Relaxed structures: Ru(0001) on LaScO3(001) (orthorhombic perovskite structure)

The metal film is strained to fit the substrate, and the learned potential PET-MAD placed it. DFT then relaxed the substrate's upper half and the film's two nearest planes, with the rest of the film rigid.

The strained film alone (60 Ru atoms), relaxed in r2SCAN+rVV10:
60
Lattice="0 8.0714 0 -11.5515 0 0 0 0 29.601" pbc="T T F"
Ru -0.094 0.106 17.728
Ru -6.999 0.694 17.725
Ru -2.345 1.308 17.703
Ru -9.266 1.869 17.707
Ru -4.693 2.321 17.721
Ru -0.093 2.798 17.729
Ru -7.006 3.387 17.721
Ru -2.344 3.996 17.711
Ru -9.274 4.557 17.71
Ru -4.69 5.012 17.723
Ru -0.097 5.484 17.73
Ru -7.007 6.075 17.724
Ru -2.344 6.684 17.709
Ru -9.272 7.25 17.71
Ru -4.688 7.703 17.724
Ru -10.056 0.451 19.782
Ru -5.439 0.963 19.78
Ru -0.843 1.459 19.782
Ru -7.763 2.026 19.784
Ru -3.134 2.585 19.779
Ru -10.055 3.142 19.779
Ru -5.447 3.65 19.778
Ru -0.844 4.149 19.784
Ru -7.767 4.714 19.784
Ru -3.131 5.279 19.782
Ru -10.055 5.835 19.78
Ru -5.447 6.341 19.779
Ru -0.841 6.84 19.784
Ru -7.766 7.405 19.785
Ru -3.128 7.967 19.783
Ru -0.052 0.186 21.916
Ru -6.983 0.725 21.916
Ru -2.362 1.263 21.916
Ru -9.293 1.801 21.916
Ru -4.673 2.339 21.916
Ru -0.052 2.877 21.916
Ru -6.983 3.415 21.916
Ru -2.362 3.953 21.916
Ru -9.293 4.491 21.916
Ru -4.673 5.029 21.916
Ru -0.052 5.567 21.916
Ru -6.983 6.105 21.916
Ru -2.362 6.644 21.916
Ru -9.293 7.182 21.916
Ru -4.673 7.72 21.916
Ru -10.063 0.366 24.044
Ru -5.443 0.904 24.044
Ru -0.822 1.442 24.044
Ru -7.753 1.98 24.044
Ru -3.132 2.518 24.044
Ru -10.063 3.056 24.044
Ru -5.443 3.594 24.044
Ru -0.822 4.132 24.044
Ru -7.753 4.671 24.044
Ru -3.132 5.209 24.044
Ru -10.063 5.747 24.044
Ru -5.443 6.285 24.044
Ru -0.822 6.823 24.044
Ru -7.753 7.361 24.044
Ru -3.132 7.899 24.044

The substrate's slab alone (16 La, 48 O and 16 Sc atoms), relaxed in r2SCAN+rVV10:
80
Lattice="0 8.0714 0 -11.5515 0 0 0 0 29.601" pbc="T T F"
O -7.838 4.114 5.5
O -2.062 4.114 5.5
O -7.838 8.003 5.502
O -2.063 8.003 5.502
O -11.281 2.022 5.806
O -5.505 2.022 5.806
La -8.867 2.023 6.149
La -3.091 2.023 6.149
La -8.854 6.058 6.321
La -3.079 6.058 6.321
Sc -6.022 0.083 6.372
Sc -0.246 0.083 6.372
Sc -6.022 3.96 6.371
Sc -0.246 3.96 6.371
O -11.402 6.058 6.53
O -5.627 6.058 6.53
O -9.921 0.295 7.516
O -4.145 0.295 7.516
O -9.921 3.757 7.514
O -4.145 3.757 7.514
O -6.885 0.357 8.128
O -1.109 0.357 8.128
O -6.886 3.684 8.126
O -1.11 3.684 8.126
O -8.427 6.056 8.607
O -2.651 6.056 8.607
La -11.298 2.021 9.157
La -5.522 2.021 9.157
Sc -8.675 4.042 9.165
Sc -2.899 4.042 9.165
La -5.967 6.056 9.18
La -0.192 6.056 9.18
Sc -8.675 8.07 9.166
Sc -2.899 8.07 9.166
O -8.848 2.02 9.693
O -3.073 2.02 9.693
O -10.371 4.453 10.339
O -4.596 4.453 10.339
O -10.371 7.654 10.339
O -4.596 7.654 10.339
O -7.475 4.5 10.844
O -1.699 4.5 10.844
O -7.476 7.611 10.845
O -1.7 7.611 10.845
O -5.98 2.019 11.5
O -0.204 2.019 11.5
Sc -5.795 4.046 12.024
Sc -0.02 4.046 12.024
La -8.857 6.055 12.012
La -3.081 6.055 12.012
Sc -5.795 8.064 12.024
Sc -0.02 8.064 12.024
La -8.422 2.02 12.051
La -2.646 2.02 12.051
O -11.313 6.055 12.599
O -5.537 6.055 12.599
O -9.79 0.365 13.073
O -4.014 0.365 13.073
O -9.79 3.674 13.074
O -4.014 3.674 13.074
O -7.053 0.292 13.664
O -1.277 0.292 13.664
O -7.054 3.746 13.662
O -1.278 3.746 13.662
O -8.521 6.055 14.688
O -2.745 6.055 14.688
Sc -8.921 0.08 14.826
Sc -3.146 0.08 14.826
Sc -8.922 3.959 14.827
Sc -3.146 3.959 14.827
La -5.974 6.056 14.879
La -0.198 6.056 14.879
La -5.985 2.019 15.023
La -0.209 2.019 15.023
O -8.398 2.02 15.382
O -2.622 2.02 15.382
O -10.74 4.107 15.689
O -4.965 4.107 15.689
O -10.74 8.003 15.69
O -4.964 8.003 15.69

The strained film alone (60 Ru atoms), relaxed in r2SCAN+rVV10:
60
Lattice="0 8.0714 0 -11.5515 0 0 0 0 29.601" pbc="T T F"
Ru -5.122 0.145 18.039
Ru -0.502 0.684 18.039
Ru -7.433 1.222 18.039
Ru -2.812 1.76 18.039
Ru -9.743 2.298 18.039
Ru -5.122 2.836 18.039
Ru -0.502 3.374 18.039
Ru -7.433 3.912 18.039
Ru -2.812 4.45 18.039
Ru -9.743 4.988 18.039
Ru -5.122 5.526 18.039
Ru -0.502 6.064 18.039
Ru -7.433 6.603 18.039
Ru -2.812 7.141 18.039
Ru -9.743 7.679 18.039
Ru -3.574 0.388 20.102
Ru -10.505 0.926 20.102
Ru -5.885 1.464 20.102
Ru -1.264 2.002 20.102
Ru -8.195 2.54 20.102
Ru -3.574 3.078 20.102
Ru -10.505 3.616 20.102
Ru -5.885 4.154 20.102
Ru -1.264 4.693 20.102
Ru -8.195 5.231 20.102
Ru -3.574 5.769 20.102
Ru -10.505 6.307 20.102
Ru -5.885 6.845 20.102
Ru -1.264 7.383 20.102
Ru -8.195 7.921 20.102
Ru -5.109 0.15 22.234
Ru -0.489 0.688 22.234
Ru -7.42 1.226 22.234
Ru -2.799 1.764 22.234
Ru -9.73 2.302 22.234
Ru -5.109 2.84 22.234
Ru -0.489 3.378 22.234
Ru -7.42 3.916 22.234
Ru -2.799 4.454 22.234
Ru -9.73 4.993 22.234
Ru -5.109 5.531 22.234
Ru -0.489 6.069 22.234
Ru -7.42 6.607 22.234
Ru -2.799 7.145 22.234
Ru -9.73 7.683 22.234
Ru -3.569 0.329 24.362
Ru -10.5 0.867 24.362
Ru -5.88 1.405 24.362
Ru -1.259 1.943 24.362
Ru -8.19 2.481 24.362
Ru -3.569 3.02 24.362
Ru -10.5 3.558 24.362
Ru -5.88 4.096 24.362
Ru -1.259 4.634 24.362
Ru -8.19 5.172 24.362
Ru -3.569 5.71 24.362
Ru -10.5 6.248 24.362
Ru -5.88 6.786 24.362
Ru -1.259 7.324 24.362
Ru -8.19 7.862 24.362
